Relaxed surfaces of Na2BaMnV2O8 (P-3)

Miller indices refer to the conventional cell with roughly a = 5.6 Å, c = 7.1 Å. A slab's termination, or an adsorbate's site, needn't be the most stable one. Unless it was free, the lattice is the bulk crystal's, which may come from another functional.

A (0001) slab (4 Ba, 4 Mn, 8 Na, 32 O and 8 V atoms, net moment 20 μB), relaxed in r2SCAN+U with the first 26 atoms held:
56
Lattice="5.5629 0 0 0 9.6352 0 0 0 30.1228" pbc="T T F"
Na 2.781 1.606 12.719
Na 0 6.423 12.719
O 5.157 1.644 12.805
O 1.561 3.644 12.805
O 4.408 4.347 12.805
O 2.376 6.461 12.805
O 4.342 8.462 12.805
O 1.626 9.165 12.805
V 0 3.212 13.394
V 2.781 8.029 13.394
O 2.781 1.606 15.047
O 0 6.423 15.047
Ba 0 0 15.061
O 0 3.212 15.075
Ba 2.781 4.818 15.061
O 2.781 8.029 15.075
V 2.781 1.606 16.729
V 0 6.423 16.729
O 3.936 0.471 17.318
O 1.221 1.173 17.318
O 3.187 3.174 17.318
O 1.155 5.288 17.318
O 4.002 5.991 17.318
O 0.406 7.991 17.318
Na 0 3.212 17.404
Na 2.781 8.029 17.404
O 3.015 1.236 7.938
O 5.345 6.926 7.996
Ba 5.394 9.506 8.092
V 2.769 1.487 9.587
V 0.059 6.521 9.608
O 1.081 1.265 9.99
O 1.257 5.347 10.004
O 3.301 2.983 10.22
O 0.553 8.07 10.243
O 3.773 0.252 10.284
Na 0.031 3.387 10.357
O 4.193 6.054 10.424
Na 2.785 7.813 10.571
Mn 2.809 4.769 11.36
Mn 5.556 0.026 11.516
Mn 2.788 4.792 18.607
Mn 5.535 0.048 18.762
Na 5.559 6.64 19.552
O 4.152 8.398 19.699
Na 2.751 1.431 19.766
O 4.571 4.565 19.839
O 5.044 1.834 19.903
O 2.228 6.383 19.88
O 1.7 3.552 20.133
O 1.524 9.106 20.119
V 0.013 3.331 20.536
V 2.722 7.932 20.515
Ba 2.951 4.947 22.031
O 2.999 7.526 22.127
O 5.329 3.582 22.185

A (0001) slab (2 Ba, 2 Mn, 4 Na, 16 O and 4 V atoms, net moment 10 μB), relaxed in r2SCAN+U with the first 11 atoms held:
28
Lattice="5.5629 0 0 -2.7814 4.8176 0 0 0 28.864" pbc="T T F"
V 2.781 1.606 13.141
O 3.936 0.471 13.73
O 1.221 1.173 13.73
O 3.187 3.174 13.73
Na 0 3.212 13.817
Mn 0 0 15.047
Na 2.781 1.606 16.278
O -0.406 1.644 16.365
O 1.561 3.644 16.365
O -1.155 4.347 16.365
V 0 3.212 16.954
Mn 0 0 8.009
O -0.449 1.632 9.143
O 1.593 3.612 9.143
O -1.143 4.391 9.143
Na 2.781 1.606 9.216
V 0 3.212 9.702
O 2.781 1.606 11.445
O 0 3.212 11.37
Ba 0 0 11.564
O 2.781 1.606 18.534
O 0 3.212 18.613
Ba 0 0 18.763
V 2.781 1.606 20.236
O 3.83 0.377 20.789
O 1.193 1.312 20.789
O 3.321 3.128 20.789
Na 0 3.212 21.163

A (01-12) slab (4 Ba, 4 Mn, 8 Na, 32 O and 8 V atoms, net moment 20 μB), relaxed in r2SCAN+U with the first 28 atoms held:
56
Lattice="5.5629 0 0 0 11.9968 0 0 0 28.26" pbc="T T F"
O 2.781 10.699 11.749
Na 2.781 2.686 11.77
O 0.406 2.665 11.862
O 4.408 7.161 11.917
V 0 8.424 12.12
O 1.561 7.726 12.336
Ba 0 0 12.695
Mn 2.781 5.998 12.695
O 4.002 4.271 13.054
V 0 3.573 13.269
O 1.155 4.836 13.473
O 5.157 9.332 13.528
O 2.781 1.298 13.64
Na 2.781 9.311 13.62
O 0 2.571 14.62
Na 0 6.555 14.64
O 3.187 6.534 14.732
O 1.626 11.03 14.787
V 2.781 0.297 14.991
O 4.342 11.595 15.206
Ba 2.781 3.869 15.565
Mn 0 9.868 15.565
O 1.221 8.14 15.924
V 2.781 7.442 16.14
O 3.936 8.705 16.343
O 2.376 1.205 16.398
Na 0 1.184 16.49
O 0 5.167 16.511
O 3.007 5.901 8.362
O 1.241 3.647 9.012
O 3.018 10.559 9.028
Na 5.402 11.018 9.124
V 2.606 4.624 9.378
O 3.96 3.653 9.85
Mn 5.54 2.267 9.852
Ba 2.778 8.082 9.899
O 1.288 0.502 10.173
V 2.782 11.636 10.328
O 4.135 0.722 10.406
Na 5.438 5.187 10.743
O 0.024 9.307 10.671
O 2.141 5.513 10.804
O 0.641 10.353 17.456
Na 2.906 10.679 17.517
O 2.758 6.559 17.589
O 4.21 3.148 17.854
V 0 4.23 17.932
O 1.493 3.368 18.087
O 4.385 0.216 18.41
Mn 2.804 1.602 18.408
Ba 0.003 7.784 18.361
V 0.175 11.242 18.882
Na 2.943 4.848 19.136
O 1.541 0.222 19.248
O 5.326 5.307 19.232
O 5.337 9.966 19.898

A (10-12) slab (4 Ba, 4 Mn, 8 Na, 32 O and 8 V atoms, net moment 20 μB), relaxed in r2SCAN+U:
56
Lattice="5.5629 0 0 0 11.9968 0 0 0 30.0874" pbc="T T F"
Na 5.478 11.939 8.394
O 1.192 10.296 9.481
O 4.062 10.62 9.589
O 0.296 1.614 9.767
V 5.391 9.964 10.43
O 0.153 4.344 10.639
Na 2.717 8.679 10.588
O 5.156 8.246 10.712
Ba 2.464 0.229 10.97
V 5.496 2.688 11.045
Mn 0.096 6.278 11
O 3.911 2.43 11.654
O 1.888 6.845 11.831
O 0.05 10.806 11.894
O 0.989 2.223 12.337
O 2.773 9.87 12.633
O 4.555 6.228 12.72
V 2.874 6.259 13.134
Mn 2.759 2.6 13.459
O 3.123 0.44 13.629
O 2.386 4.695 13.641
Ba 0.15 8.533 13.647
Na 5.546 0.427 13.66
Na 0.07 4.432 13.736
V 2.841 10.788 14.046
O 2.674 7.312 14.425
O 1.333 10.704 14.853
O 4.277 2.934 14.965
O 4.067 10.23 15.122
O 1.448 2.46 15.235
O 0.107 5.852 15.662
V 5.503 2.376 16.041
Na 2.798 0.74 16.428
Ba 2.632 4.631 16.441
O 0.396 8.469 16.447
Na 2.711 8.732 16.352
O 5.222 0.728 16.458
Mn 0.023 10.564 16.629
V 5.47 6.905 16.954
O 3.79 6.936 17.368
O 0.009 3.294 17.454
O 1.793 10.941 17.75
O 2.731 2.358 18.194
O 0.893 6.319 18.257
O 4.434 10.734 18.434
V 2.849 10.476 19.043
Ba 0.317 0.938 19.117
Mn 2.685 6.886 19.088
O 3.188 4.918 19.376
O 2.628 8.82 19.448
Na 0.064 4.485 19.499
V 2.954 3.2 19.658
O 2.486 11.55 20.32
O 4.282 2.544 20.498
O 1.589 2.868 20.607
Na 2.867 1.225 21.694

A (10-10) slab (6 Ba, 6 Mn, 12 Na, 48 O and 12 V atoms, net moment 30 μB), relaxed in r2SCAN+U:
84
Lattice="7.1475 0 0 0 11.1258 0 0 0 30.2528" pbc="T T F"
O 3.968 3.24 8.305
O 4.621 8.979 8.408
Ba 6.572 10.86 8.357
Mn 3.704 5.13 8.619
O 6.668 2.37 8.822
Na 1.781 2.713 9.183
O 5.029 6.339 9.277
V 5.085 2.47 9.421
O 7.093 8.434 9.378
O 1.777 11.033 9.372
O 4.614 0.868 9.538
O 1.943 5.129 9.5
V 5.449 8.018 9.501
Na 2.398 8.773 9.528
V 1.561 0.193 11.028
O 4.983 3.226 10.988
V 1.644 5.692 11.121
O 4.936 8.529 11.079
O 7.047 -0.001 11.296
O 2.058 1.812 11.409
O 2.237 7.292 11.369
Na 4.91 5.53 11.485
Na 4.715 10.92 11.491
O 0.027 5.638 11.555
O 2.421 10.153 11.992
O 2.478 4.66 12.216
Mn 3.571 2.86 12.567
Mn 3.557 8.361 12.663
Ba 0.011 8.485 12.668
Ba 7.125 2.952 12.781
O 4.949 1.348 13.359
O 4.975 6.936 13.433
O 4.877 4.19 13.804
O 4.82 9.751 13.775
O 2.296 2.441 14.233
O 2.217 8.017 14.264
V 5.516 0.078 14.38
O 0.044 11.076 14.376
Na 2.378 11.087 14.366
Na 2.39 5.549 14.453
V 5.508 5.654 14.45
O 0.038 5.561 14.573
O 7.11 2.783 15.68
V 1.639 2.69 15.802
Na 4.758 2.796 15.799
V 1.632 8.266 15.873
Na 4.77 8.383 15.886
O 7.104 8.394 15.877
O 4.931 0.328 15.989
O 4.851 5.903 16.02
O 2.27 4.154 16.449
O 2.327 9.719 16.478
O 2.172 1.408 16.82
O 2.199 6.996 16.893
Ba 0.022 5.393 17.472
Ba 7.136 10.985 17.585
Mn 3.59 11.109 17.59
Mn 3.576 5.485 17.686
O 4.669 3.684 18.037
O 4.726 9.317 18.261
O 7.12 2.706 18.698
Na 2.237 2.814 18.768
O 5.09 6.532 18.844
Na 2.433 8.55 18.762
O 4.91 1.052 18.884
O 0.101 8.345 18.956
V 5.504 2.652 19.131
V 5.587 8.151 19.224
O 2.212 10.941 19.174
O 2.164 5.119 19.265
O 2.533 7.477 20.715
Na 4.75 10.697 20.724
V 1.698 0.327 20.752
O 5.204 3.215 20.753
V 2.062 5.875 20.831
O 5.371 8.437 20.881
O 0.054 11.037 20.874
O 2.119 2.005 20.976
Na 5.367 5.632 21.07
O 0.479 5.974 21.431
Mn 3.444 3.214 21.634
O 2.527 10.491 21.845
O 3.18 5.105 21.948
Ba 0.575 8.611 21.896

A (11-20) slab (4 Ba, 4 Mn, 8 Na, 32 O and 8 V atoms, net moment 20 μB), relaxed in r2SCAN+U with the first 24 atoms held:
56
Lattice="7.1475 0 0 0 9.6352 0 0 0 27.2657" pbc="T T F"
O 4.891 7.991 11.836
Ba 0 0 12.242
Mn 3.574 0 12.242
V 1.667 3.212 12.242
Na 4.805 3.212 12.242
O 7.134 3.212 12.242
O 0.014 6.423 12.242
Na 2.343 6.423 12.242
V 5.48 6.423 12.242
O 2.256 1.644 12.648
O 2.256 4.347 13.397
O 2.256 8.462 13.463
O 4.891 5.991 13.803
O 4.891 0.471 13.869
O 4.891 3.174 14.618
O 0.014 1.606 15.024
Na 2.343 1.606 15.024
V 5.48 1.606 15.024
Ba 0 4.818 15.024
Mn 3.574 4.818 15.024
V 1.667 8.029 15.024
Na 4.805 8.029 15.024
O 7.134 8.029 15.024
O 2.256 6.461 15.429
O 2.024 8.469 7.978
O 4.6 0.635 8.433
Na 2.182 0.959 8.875
O 4.914 3.362 9.076
Na 4.84 8.189 9.259
O 7.07 1.631 9.413
O 7.021 7.398 9.394
V 1.55 7.772 9.378
V 5.376 1.687 9.452
Mn 3.59 4.684 9.628
O 2.375 6.212 9.603
Ba 7.139 4.703 9.689
O 2.215 3.604 10.655
O 2.054 8.862 10.659
O 4.877 1.231 11.068
O 4.894 5.266 11.097
O 2.27 3.586 16.197
O 2.253 9.187 16.168
O 4.933 1.213 16.611
O 5.093 5.591 16.607
Ba 0.008 0.115 17.577
Mn 3.557 0.134 17.638
O 4.772 8.241 17.663
V 1.771 3.13 17.814
O 0.078 3.187 17.853
V 5.597 6.681 17.888
O 0.126 7.055 17.872
Na 2.307 6.264 18.007
O 2.233 1.455 18.19
Na 4.966 3.858 18.391
O 2.547 4.183 18.833
O 5.124 5.984 19.288
